Relaxed surfaces of TeO2 (P212121)

Miller indices refer to the conventional cell with roughly a = 4.4 Å, b = 4.9 Å, c = 8.6 Å. A slab's termination, or an adsorbate's site, needn't be the most stable one. Unless it was free, the lattice is the bulk crystal's, which may come from another functional.

A (011) slab (24 O and 12 Te atoms), relaxed in r2SCAN:
36
Lattice="4.4329 0 0 0 10.0504 0 0 0 25.5286" pbc="T T F"
Te 0.639 6.846 7.341
O 0.709 8.689 7.281
O 1.395 4.124 7.437
Te 3.874 0.473 7.945
O 3.255 6.697 7.933
O 1.201 1.193 8.046
O 3.411 2.322 8.592
Te 1.622 3.067 8.876
O 1.052 6.651 9.224
O 3.674 9.759 9.634
O 3.047 4.616 9.897
Te 2.82 6.429 10.008
Te 0.484 9.456 11.394
O 0.748 1.233 11.594
O 1.47 6.278 11.639
O 3.173 9.245 12.132
Te 3.899 2.861 12.228
O 1.203 3.602 12.463
O 3.419 4.697 13.066
Te 1.683 5.438 13.301
O 0.956 9.104 13.396
O 3.686 2.021 13.89
O 2.965 7.066 13.935
Te 2.7 8.893 14.135
Te 0.604 1.869 15.52
O 0.831 3.683 15.632
O 1.457 8.591 15.894
O 3.269 1.648 16.305
Te 3.838 5.232 16.653
O 1.195 5.977 16.937
O 3.417 7.105 17.482
O 1.039 1.602 17.595
Te 1.657 7.826 17.583
O 3.612 4.174 18.092
Te 2.856 1.453 18.187
O 2.925 9.66 18.248

A (010) slab (24 O and 12 Te atoms), relaxed in r2SCAN:
36
Lattice="4.4329 0 0 0 8.7853 0 0 0 28.5918" pbc="T T F"
Te 3.776 8.026 7.3
O 1.159 8.454 7.624
O 3.658 6.395 8.142
O 1.362 2.564 8.347
O 3.363 0.43 8.738
Te 1.583 1.092 9.332
Te 0.509 5.199 9.567
O 3.183 4.726 10.141
O 0.749 6.729 10.61
O 2.964 1.95 10.707
O 0.97 3.995 11.168
Te 2.724 3.492 11.73
Te 3.917 7.81 11.986
O 1.221 8.388 12.526
O 1.448 2.381 13.094
O 3.681 6.312 13.062
O 3.436 0.303 13.573
Te 1.693 0.843 14.113
Te 0.523 5.235 14.478
O 3.213 4.696 15.019
O 2.969 1.919 15.53
O 0.768 6.774 15.498
O 0.996 3.995 16.066
Te 2.732 3.417 16.606
Te 3.926 7.885 16.861
O 1.247 8.388 17.424
O 3.686 6.343 17.885
O 1.467 2.336 17.982
O 3.466 0.333 18.451
Te 1.708 0.807 19.025
Te 0.633 5.485 19.26
O 3.286 4.823 19.854
O 0.854 6.957 20.245
O 2.992 2.002 20.45
O 1.057 4.061 20.968
Te 2.873 3.633 21.291

A (110) slab (32 O and 16 Te atoms), relaxed in r2SCAN:
48
Lattice="6.594 0 0 0 8.7853 0 0 0 29.8937" pbc="T T F"
O 4.567 2.952 7.623
Te 3.023 3.563 8.59
Te 5.249 1.374 8.84
O 0.068 2.418 9.442
O 4.002 4.967 9.427
O 3.58 2.082 9.708
O 1.873 4.083 10.401
O 5.216 0.297 10.491
O 2.447 7.021 10.887
O 5.301 6.388 11.144
Te 3.415 5.554 11.262
Te 0.319 3.478 11.369
Te 5.993 7.943 11.932
Te 2.925 0.847 12.208
O 0.971 1.936 12.157
O 3.818 2.397 12.76
O 1.245 4.686 12.755
O 4.491 8.498 12.943
O 5.575 4.024 13.686
O 6.187 6.82 13.83
O 2.15 0.315 13.861
Te 0.479 5.296 14.4
O 2.391 6.33 14.389
Te 4 3.449 14.596
Te 3.005 7.842 15.298
Te 6.526 0.903 15.494
O 4.615 1.938 15.504
O 4.856 4.708 16.033
O 0.819 2.427 16.063
O 1.431 8.416 16.207
O 2.515 4.106 16.951
O 5.76 0.294 17.139
O 3.188 6.79 17.134
Te 4.08 5.239 17.686
O 6.035 6.329 17.737
Te 1.012 3.551 17.962
Te 0.093 7.871 18.525
Te 3.591 1.162 18.632
O 1.704 1.996 18.749
O 4.559 2.628 19.007
O 1.79 4.69 19.403
O 5.132 8.476 19.492
O 3.425 6.474 20.186
O 3.003 0.575 20.466
O 0.343 6.811 20.452
Te 1.756 5.767 21.054
Te 3.983 7.955 21.304
O 2.439 7.344 22.271

A (021) slab (40 O and 20 Te atoms), relaxed in r2SCAN with the first 24 atoms held:
60
Lattice="4.4329 0 0 0 18.236 0 0 0 26.8929" pbc="T T F"
Te 3.908 9.599 11.14
O 0.998 5.67 11.345
O 1.458 13.087 11.293
O 2.975 3.54 11.412
O 1.218 10.275 11.513
Te 0.525 16.22 11.833
Te 2.741 5.283 12.014
O 3.434 11.228 12.334
O 0.759 17.963 12.435
O 3.215 15.833 12.502
O 3.674 8.416 12.554
Te 1.691 11.904 12.708
Te 3.908 1.135 13.491
O 1.458 4.622 13.645
O 0.998 15.441 13.697
O 2.975 13.311 13.764
O 1.218 1.811 13.865
Te 0.525 7.755 14.185
Te 2.741 15.055 14.366
O 3.434 2.763 14.686
O 0.759 9.499 14.787
O 3.215 7.369 14.854
O 3.674 18.187 14.906
Te 1.691 3.439 15.059
Te 0.639 14.831 7.306
O 3.254 14.483 7.733
O 0.728 16.618 7.701
Te 3.777 18.173 8.777
O 1.084 0.682 8.971
O 1.055 14.056 9.006
O 1.267 3.656 9.064
O 3.049 11.872 9.168
Te 0.59 6.28 9.546
Te 2.844 13.553 9.726
O 3.288 1.584 9.802
O 0.711 8.071 9.975
O 3.197 6.041 10.094
Te 1.509 2.29 10.227
O 3.673 17.021 10.236
Te 3.786 10.789 15.934
O 0.986 6.929 16.043
O 1.456 14.399 16.013
O 2.956 4.873 16.115
O 1.14 11.567 16.282
Te 0.554 17.545 16.454
Te 2.757 6.647 16.681
O 0.766 1.065 17.009
O 3.371 12.531 17.107
O 3.217 17.181 17.147
O 3.583 9.571 17.231
Te 1.597 13.131 17.385
Te 3.786 2.256 18.173
O 0.987 16.843 18.386
O 1.453 5.828 18.474
O 1.147 2.95 18.64
O 2.907 14.769 18.645
Te 2.812 16.558 18.96
O 3.535 0.986 19.414
O 3.378 3.941 19.501
Te 1.559 4.494 19.708
